Relaxed point defects in ThCrSbO6 (P-31c)

Each is one defect in a periodic cell, named by the atoms that it adds and removes. Nearby atoms may have rearranged, and its site needn't be the most stable one. Unless it was free, the lattice is the bulk crystal's, which may come from another functional.

One O vacancy (Cr8O47Sb8Th8), relaxed in r2SCAN+U:
71
Lattice="5.1841 -8.979 0 5.1841 8.979 0 15.5522 0 10.0458" pbc="T T T"
Th 10.34 0.068 0.013
Th 2.583 4.39 0.009
Th 7.791 4.417 0.001
O 9.628 -4.497 1.44
O 6.868 -2.919 1.434
O 4.293 -1.59 1.418
O 9.454 -1.606 1.394
O 7.043 -0.003 1.413
O 12.207 -0.011 1.432
O 4.184 1.624 1.426
O 9.376 1.654 1.443
O 6.785 2.818 1.429
O 9.654 4.491 1.445
O 6.863 6.068 1.423
O 6.784 -6.146 1.456
Cr 10.322 -6.013 2.525
Sb 10.376 -2.988 2.471
Cr 7.786 -1.503 2.495
Cr 12.975 -1.509 2.497
Sb 7.732 1.483 2.544
Sb 12.914 1.473 2.548
Sb 10.385 5.991 2.5
Cr 10.33 2.998 2.564
O 11.258 -7.398 3.629
O 11.064 -4.501 3.613
O 13.912 -2.873 3.614
O 8.751 -2.847 3.596
O 11.327 -1.674 3.609
O 8.488 0.001 3.605
O 13.665 -0.011 3.619
O 11.258 1.59 3.634
O 8.633 2.898 3.634
O 13.85 2.858 3.618
O 11.329 7.334 3.618
O 11.046 4.5 3.67
Th 12.851 -4.45 4.964
Th 15.529 -0.071 5.045
Th 10.353 -0.049 5.046
Th 12.992 4.522 5.019
O 14.626 -7.433 6.409
O 12.262 -0.043 6.421
O 17.408 -0.038 6.444
O 14.671 1.575 6.442
O 12.125 2.892 6.386
O 17.254 2.902 6.436
O 14.864 4.46 6.432
O 14.57 7.299 6.438
O 12.007 -2.896 6.452
O 17.167 -2.91 6.498
O 14.588 -1.75 6.452
Sb 15.512 -5.83 7.389
Cr 12.946 1.501 7.499
Cr 18.182 1.478 7.523
Sb 15.578 2.969 7.523
Sb 12.945 -1.524 7.554
Sb 18.124 -1.519 7.558
Cr 15.53 5.964 7.56
Cr 15.567 -3.015 7.66
O 21.629 1.722 8.526
O 19.116 -6.158 8.618
O 19.051 -2.894 8.642
O 21.646 -1.604 8.625
O 13.655 -0.026 8.635
O 18.868 -0.031 8.631
O 16.518 1.625 8.63
O 16.257 4.464 8.645
O 19.032 6.039 8.633
O 16.456 -1.584 8.651
O 19.077 2.824 8.652
O 16.316 -4.439 8.77
Th 20.755 0.106 9.998
